Relaxed structures from a DFT study of Sb on Si's site next to interstitial N in Si (Fd-3m)

They can include metastable forms, forms that only their symmetry keeps from distorting, and reference structures, such as a clean host or a free molecule. Many lattices were held, and may come from another functional. Learned potentials proposed many of the starting structures, and made any amorphous part.

A supercell with the defect (1 N, 1 Sb and 215 Si atoms, charge +1, net moment 1 μB), relaxed in r2SCAN:
217
Lattice="16.3327 0 0 0 0 16.3327 0 -16.3327 0" pbc="T T T"
N 15.935 -15.722 0.606
Si 3.548 -12.877 0.632
Si 14.172 -12.888 0.598
Si 0.673 -10.183 0.644
Si 6.155 -15.657 0.675
Si 11.54 -15.657 0.677
Si 8.847 -12.924 0.674
Si 6.162 -10.174 0.677
Si 11.557 -10.197 0.671
Si 3.399 -7.481 0.676
Si 8.857 -7.488 0.677
Si 14.293 -7.485 0.676
Si 0.679 -4.758 0.681
Si 6.151 -4.79 0.677
Si 11.547 -4.787 0.688
Si 3.492 -2.097 0.674
Si 8.846 -2.054 0.679
Si 14.194 -2.102 0.699
Si 1.285 -15.444 0.893
Si 15.252 -14.594 1.743
Si 2.149 -11.495 1.906
Si 4.815 -14.287 2.042
Si 10.194 -14.292 2.041
Si 7.499 -11.558 2.037
Si 12.894 -11.557 2.046
Si 4.769 -8.84 2.031
Si 10.21 -8.843 2.04
Si 15.656 -8.844 2.039
Si 2.041 -6.121 2.039
Si 7.494 -6.148 2.042
Si 12.934 -6.126 2.041
Si 10.18 -3.433 2.046
Si 15.645 -3.398 2.031
Si 7.499 -0.691 2.045
Si 4.817 -3.443 2.054
Si 2.24 -0.778 2.136
Si 12.835 -0.742 2.057
Sb 0.621 -13.126 3.2
Si 8.847 -15.658 3.409
Si 14.175 -15.737 3.45
Si 6.154 -12.924 3.408
Si 11.547 -12.93 3.404
Si 3.416 -10.201 3.408
Si 8.852 -10.202 3.404
Si 14.27 -10.193 3.388
Si 0.68 -7.482 3.401
Si 6.121 -7.489 3.406
Si 11.57 -7.484 3.401
Si 3.408 -4.769 3.402
Si 8.839 -4.792 3.412
Si 14.293 -4.762 3.404
Si 6.163 -2.069 3.414
Si 11.508 -2.085 3.43
Si 0.687 -2.042 3.389
Si 3.545 -15.698 3.452
Si 2.143 -14.425 4.83
Si 7.499 -14.294 4.774
Si 12.893 -14.287 4.775
Si 4.774 -11.576 4.757
Si 10.203 -11.564 4.769
Si 15.576 -11.522 4.809
Si 2.039 -8.845 4.758
Si 7.484 -8.848 4.763
Si 12.924 -8.84 4.765
Si 4.762 -6.129 4.768
Si 10.212 -6.133 4.768
Si 15.652 -6.124 4.765
Si 2.045 -3.404 4.759
Si 7.501 -3.426 4.78
Si 12.924 -3.412 4.767
Si 4.851 -0.72 4.819
Si 10.188 -0.69 4.783
Si 15.655 -0.694 4.754
Si 0.671 -15.689 6.149
Si 11.556 -15.663 6.137
Si 3.412 -12.925 6.128
Si 8.852 -12.93 6.132
Si 14.271 -12.946 6.139
Si 0.686 -10.202 6.13
Si 6.124 -10.208 6.125
Si 11.57 -10.208 6.125
Si 3.4 -7.489 6.129
Si 8.846 -7.49 6.126
Si 14.292 -7.486 6.125
Si 0.684 -4.766 6.125
Si 6.12 -4.771 6.134
Si 11.57 -4.773 6.132
Si 3.409 -2.051 6.13
Si 8.842 -2.054 6.147
Si 14.292 -2.052 6.123
Si 6.161 -15.654 6.159
Si 4.765 -14.298 7.49
Si 10.209 -14.293 7.491
Si 15.656 -14.294 7.488
Si 2.038 -11.573 7.487
Si 7.485 -11.569 7.484
Si 12.924 -11.568 7.492
Si 4.764 -8.848 7.485
Si 10.208 -8.847 7.484
Si 15.651 -8.837 7.495
Si 2.04 -6.125 7.491
Si 7.487 -6.128 7.488
Si 12.933 -6.13 7.49
Si 4.759 -3.411 7.497
Si 10.215 -3.41 7.495
Si 15.655 -3.408 7.488
Si 2.045 -0.704 7.503
Si 7.493 -0.691 7.514
Si 12.936 -0.684 7.484
Si 8.854 -15.656 8.845
Si 14.293 -15.657 8.848
Si 6.119 -12.926 8.842
Si 11.57 -12.932 8.85
Si 3.4 -10.205 8.844
Si 8.846 -10.207 8.843
Si 14.292 -10.208 8.847
Si 6.124 -7.486 8.847
Si 11.566 -7.487 8.847
Si 14.292 -4.767 8.85
Si 11.578 -2.047 8.85
Si 3.398 -15.655 8.852
Si 0.679 -12.932 8.851
Si 0.676 -7.469 8.865
Si 3.395 -4.766 8.859
Si 8.844 -4.766 8.85
Si 0.676 -2.054 8.861
Si 6.111 -2.045 8.86
Si 2.04 -14.292 10.211
Si 7.49 -14.289 10.182
Si 12.934 -14.291 10.207
Si 4.761 -11.563 10.204
Si 10.212 -11.564 10.199
Si 15.652 -11.568 10.209
Si 2.04 -8.842 10.208
Si 7.488 -8.844 10.204
Si 12.932 -8.842 10.203
Si 4.764 -6.124 10.207
Si 10.207 -6.124 10.208
Si 15.654 -6.096 10.237
Si 2.037 -3.402 10.227
Si 7.481 -3.405 10.209
Si 12.939 -3.406 10.213
Si 4.752 -0.681 10.221
Si 10.206 -0.685 10.196
Si 15.652 -0.682 10.214
Si 6.15 -15.655 11.543
Si 11.545 -15.646 11.545
Si 8.837 -12.921 11.539
Si 0.678 -15.652 11.575
Si 3.408 -12.931 11.564
Si 14.294 -12.93 11.572
Si 0.684 -10.21 11.569
Si 6.12 -10.198 11.562
Si 11.571 -10.202 11.561
Si 3.394 -7.473 11.567
Si 8.845 -7.483 11.567
Si 14.292 -7.484 11.567
Si 6.119 -4.762 11.571
Si 11.571 -4.766 11.567
Si 0.663 -4.712 11.62
Si 3.385 -2.034 11.593
Si 8.85 -2.047 11.56
Si 14.289 -2.036 11.579
Si 4.815 -14.279 12.89
Si 10.179 -14.285 12.897
Si 15.645 -14.302 12.936
Si 2.046 -11.574 12.93
Si 7.501 -11.551 12.905
Si 12.925 -11.566 12.921
Si 4.759 -8.833 12.92
Si 10.215 -8.838 12.922
Si 15.655 -8.845 12.925
Si 2.037 -6.104 12.93
Si 7.482 -6.123 12.927
Si 12.939 -6.121 12.926
Si 4.76 -3.399 12.933
Si 10.201 -3.411 12.921
Si 7.494 -0.684 12.917
Si 12.879 -0.691 12.892
Si 15.654 -3.317 13.015
Si 2.031 -0.659 12.962
Si 3.49 -15.659 14.237
Si 14.192 -15.633 14.232
Si 11.507 -12.904 14.247
Si 8.847 -15.653 14.278
Si 0.689 -12.947 14.294
Si 6.162 -12.919 14.263
Si 3.409 -10.201 14.28
Si 8.841 -10.186 14.279
Si 14.294 -10.212 14.283
Si 0.677 -7.472 14.278
Si 6.111 -7.472 14.287
Si 11.579 -7.485 14.287
Si 8.85 -4.774 14.288
Si 14.288 -4.755 14.296
Si 3.384 -4.738 14.298
Si 6.144 -2.052 14.281
Si 11.549 -2.05 14.284
Si 0.649 -1.897 14.435
Si 7.499 -14.286 15.64
Si 12.832 -14.275 15.59
Si 2.24 -14.198 15.56
Si 15.656 -11.582 15.642
Si 4.852 -11.51 15.61
Si 10.188 -11.549 15.642
Si 2.045 -8.828 15.627
Si 7.494 -8.817 15.64
Si 12.937 -8.849 15.648
Si 10.208 -6.136 15.648
Si 7.494 -3.414 15.647
Si 12.881 -3.44 15.642
Si 4.802 -0.687 15.645
Si 10.194 -0.688 15.644
Si 4.752 -6.11 15.65
Si 15.653 -6.118 15.65
Si 2.031 -3.369 15.674
Si 15.41 -0.583 15.748

A supercell with the defect (1 N, 1 Sb and 63 Si atoms, charge +1, net moment 1 μB), relaxed in r2SCAN:
65
Lattice="10.8884 0 0 0 0 10.8885 0 -10.8885 0" pbc="T T T"
N 5.034 -4.863 0.561
Si 3.319 -2.028 0.601
Si 8.968 -1.991 0.639
Si 0.705 -10.218 0.685
Si 6.116 -10.185 0.65
Si 3.32 -7.557 0.699
Si 8.913 -7.536 0.664
Si 0.684 -4.775 0.675
Si 6.696 -4.554 0.89
Si 4.421 -3.732 1.736
Si 7.584 -0.604 1.919
Si 10.23 -8.889 2.047
Si 4.768 -8.845 2.032
Si 10.242 -3.398 2.038
Si 2.051 -0.685 2.044
Si 1.975 -6.187 2.057
Si 7.663 -6.218 2.133
Sb 6.034 -2.177 3.241
Si 3.396 -10.192 3.399
Si 8.846 -10.211 3.418
Si 0.647 -7.527 3.435
Si 6.128 -7.49 3.396
Si 3.326 -4.853 3.445
Si 8.951 -4.79 3.442
Si 0.695 -2.041 3.404
Si 2.042 -8.855 4.769
Si 7.48 -8.844 4.767
Si 4.771 -6.146 4.763
Si 10.239 -6.148 4.811
Si 7.554 -3.516 4.82
Si 2.051 -3.395 4.759
Si 10.213 -0.688 4.756
Si 4.695 -0.584 4.859
Si 0.675 -10.213 6.124
Si 3.404 -7.499 6.128
Si 8.825 -7.486 6.146
Si 0.692 -4.759 6.111
Si 6.107 -4.794 6.148
Si 3.401 -2.055 6.143
Si 8.835 -2.03 6.115
Si 6.126 -10.154 6.186
Si 2.013 -6.141 7.443
Si 10.217 -3.39 7.436
Si 10.199 -8.85 7.478
Si 7.47 -6.126 7.519
Si 4.765 -3.416 7.497
Si 2.046 -0.677 7.476
Si 7.48 -0.679 7.493
Si 4.766 -8.777 7.564
Si 3.41 -10.22 8.846
Si 8.822 -10.181 8.846
Si 0.684 -7.505 8.833
Si 3.305 -4.75 8.783
Si 8.911 -4.779 8.797
Si 0.64 -2.011 8.802
Si 6.133 -2.059 8.854
Si 6.074 -7.357 8.969
Si 1.962 -3.384 10.143
Si 7.671 -3.311 10.122
Si 2.027 -8.882 10.19
Si 7.468 -8.802 10.203
Si 10.233 -6.136 10.194
Si 4.774 -0.694 10.202
Si 10.246 -0.613 10.173
Si 4.512 -6.054 10.274

A supercell with the defect (1 N, 1 Sb and 63 Si atoms, charge +1, net moment 1 μB), relaxed in HSE06:
65
Lattice="10.8884 0 0 0 0 10.8885 0 -10.8885 0" pbc="T T T"
N 5.049 -4.852 0.579
Si 3.31 -2.023 0.598
Si 8.969 -1.99 0.635
Si 0.707 -10.216 0.684
Si 6.115 -10.186 0.65
Si 3.325 -7.551 0.7
Si 8.912 -7.54 0.665
Si 0.683 -4.775 0.676
Si 6.712 -4.545 0.903
Si 4.399 -3.73 1.736
Si 7.582 -0.609 1.916
Si 10.229 -8.892 2.046
Si 4.768 -8.844 2.033
Si 10.239 -3.399 2.036
Si 2.047 -0.683 2.046
Si 1.973 -6.188 2.058
Si 7.668 -6.223 2.136
Sb 6.037 -2.193 3.226
Si 3.396 -10.193 3.398
Si 8.843 -10.214 3.417
Si 0.646 -7.53 3.436
Si 6.128 -7.49 3.397
Si 3.319 -4.855 3.449
Si 8.953 -4.794 3.443
Si 0.69 -2.042 3.404
Si 2.043 -8.857 4.769
Si 7.48 -8.845 4.767
Si 4.771 -6.146 4.763
Si 10.243 -6.149 4.814
Si 7.551 -3.52 4.815
Si 2.047 -3.394 4.76
Si 10.21 -0.688 4.757
Si 4.703 -0.595 4.845
Si 0.674 -10.214 6.124
Si 3.404 -7.499 6.129
Si 8.825 -7.487 6.146
Si 0.696 -4.76 6.116
Si 6.105 -4.795 6.149
Si 3.402 -2.054 6.138
Si 8.83 -2.033 6.112
Si 6.127 -10.158 6.183
Si 2.018 -6.141 7.449
Si 10.215 -3.392 7.434
Si 10.2 -8.849 7.479
Si 7.471 -6.127 7.519
Si 4.764 -3.414 7.495
Si 2.047 -0.677 7.473
Si 7.48 -0.679 7.492
Si 4.767 -8.777 7.562
Si 3.408 -10.218 8.844
Si 8.822 -10.181 8.845
Si 0.684 -7.505 8.835
Si 8.91 -4.779 8.796
Si 3.309 -4.747 8.789
Si 0.637 -2.01 8.798
Si 6.132 -2.058 8.854
Si 6.073 -7.354 8.971
Si 1.957 -3.382 10.14
Si 7.673 -3.309 10.118
Si 2.03 -8.878 10.191
Si 7.467 -8.803 10.202
Si 10.232 -6.136 10.195
Si 4.773 -0.693 10.2
Si 10.248 -0.611 10.172
Si 4.523 -6.039 10.287

A supercell with the defect (1 N, 1 Sb and 63 Si atoms, charge +1, net moment 1 μB), relaxed in PBEsol:
65
Lattice="10.8884 0 0 0 0 10.8885 0 -10.8885 0" pbc="T T T"
Si 6.118 -10.184 0.65
N 5.049 -4.843 0.583
Si 3.299 -2.015 0.594
Si 8.981 -1.985 0.628
Si 0.708 -10.207 0.686
Si 3.33 -7.553 0.701
Si 8.91 -7.539 0.657
Si 0.689 -4.774 0.677
Si 6.718 -4.513 0.938
Si 4.365 -3.734 1.74
Si 7.592 -0.605 1.908
Si 10.222 -8.89 2.048
Si 4.769 -8.848 2.033
Si 10.239 -3.399 2.033
Si 2.042 -0.679 2.048
Si 1.975 -6.191 2.058
Si 7.664 -6.229 2.14
Sb 6.04 -2.216 3.19
Si 3.402 -10.198 3.398
Si 8.84 -10.215 3.422
Si 0.646 -7.535 3.436
Si 6.125 -7.497 3.4
Si 8.959 -4.797 3.439
Si 0.688 -2.044 3.403
Si 3.314 -4.865 3.468
Si 2.046 -8.863 4.768
Si 7.479 -8.848 4.771
Si 4.774 -6.153 4.771
Si 10.247 -6.15 4.815
Si 7.55 -3.528 4.808
Si 2.045 -3.392 4.765
Si 10.211 -0.69 4.758
Si 4.713 -0.596 4.842
Si 0.676 -10.216 6.124
Si 3.401 -7.504 6.132
Si 8.825 -7.487 6.144
Si 0.692 -4.756 6.12
Si 3.411 -2.056 6.134
Si 8.819 -2.03 6.105
Si 6.122 -10.154 6.189
Si 6.106 -4.796 6.15
Si 2.016 -6.14 7.449
Si 10.202 -3.386 7.43
Si 10.201 -8.849 7.477
Si 7.471 -6.13 7.518
Si 4.767 -3.416 7.497
Si 2.055 -0.68 7.468
Si 7.477 -0.678 7.494
Si 4.765 -8.773 7.571
Si 3.411 -10.224 8.846
Si 8.82 -10.177 8.842
Si 0.685 -7.506 8.835
Si 8.91 -4.785 8.797
Si 3.309 -4.745 8.787
Si 0.635 -2.007 8.788
Si 6.133 -2.06 8.855
Si 6.069 -7.346 8.973
Si 1.953 -3.381 10.134
Si 7.676 -3.307 10.119
Si 2.035 -8.877 10.188
Si 7.464 -8.8 10.197
Si 10.235 -6.134 10.197
Si 4.776 -0.695 10.205
Si 10.255 -0.6 10.164
Si 4.527 -6.037 10.287

A supercell with the defect (1 N, 1 Sb and 63 Si atoms, charge +1, net moment 1 μB), relaxed in RPBE:
65
Lattice="10.8884 0 0 0 0 10.8885 0 -10.8885 0" pbc="T T T"
Si 6.116 -10.184 0.649
N 5.045 -4.854 0.571
Si 3.305 -2.017 0.597
Si 8.978 -1.986 0.632
Si 0.705 -10.211 0.686
Si 3.325 -7.557 0.7
Si 8.91 -7.537 0.659
Si 0.687 -4.774 0.677
Si 6.715 -4.52 0.928
Si 4.386 -3.73 1.739
Si 7.592 -0.602 1.91
Si 10.223 -8.889 2.047
Si 4.768 -8.847 2.033
Si 10.24 -3.399 2.035
Si 2.044 -0.679 2.048
Si 1.975 -6.189 2.058
Si 7.666 -6.225 2.14
Sb 6.038 -2.202 3.21
Si 3.4 -10.195 3.399
Si 8.842 -10.212 3.421
Si 0.646 -7.532 3.436
Si 6.126 -7.492 3.397
Si 8.957 -4.794 3.442
Si 0.69 -2.042 3.404
Si 3.317 -4.859 3.46
Si 2.044 -8.86 4.768
Si 7.478 -8.845 4.769
Si 10.244 -6.15 4.815
Si 4.772 -6.149 4.768
Si 7.554 -3.526 4.817
Si 2.046 -3.392 4.764
Si 10.211 -0.689 4.758
Si 4.706 -0.592 4.85
Si 0.675 -10.215 6.124
Si 3.403 -7.503 6.13
Si 8.824 -7.487 6.145
Si 0.692 -4.758 6.117
Si 3.408 -2.056 6.137
Si 8.826 -2.03 6.111
Si 6.125 -10.156 6.186
Si 6.106 -4.797 6.151
Si 2.015 -6.142 7.446
Si 10.209 -3.388 7.434
Si 10.2 -8.85 7.477
Si 7.47 -6.129 7.52
Si 4.766 -3.416 7.497
Si 2.052 -0.679 7.47
Si 7.477 -0.679 7.494
Si 4.767 -8.778 7.564
Si 3.411 -10.222 8.844
Si 8.82 -10.178 8.843
Si 0.684 -7.505 8.834
Si 8.91 -4.783 8.797
Si 3.307 -4.748 8.784
Si 0.638 -2.008 8.793
Si 6.132 -2.059 8.855
Si 6.07 -7.355 8.967
Si 1.957 -3.383 10.138
Si 7.676 -3.306 10.119
Si 2.03 -8.88 10.188
Si 7.464 -8.801 10.199
Si 10.234 -6.135 10.196
Si 4.774 -0.694 10.203
Si 10.252 -0.604 10.166
Si 4.521 -6.052 10.275
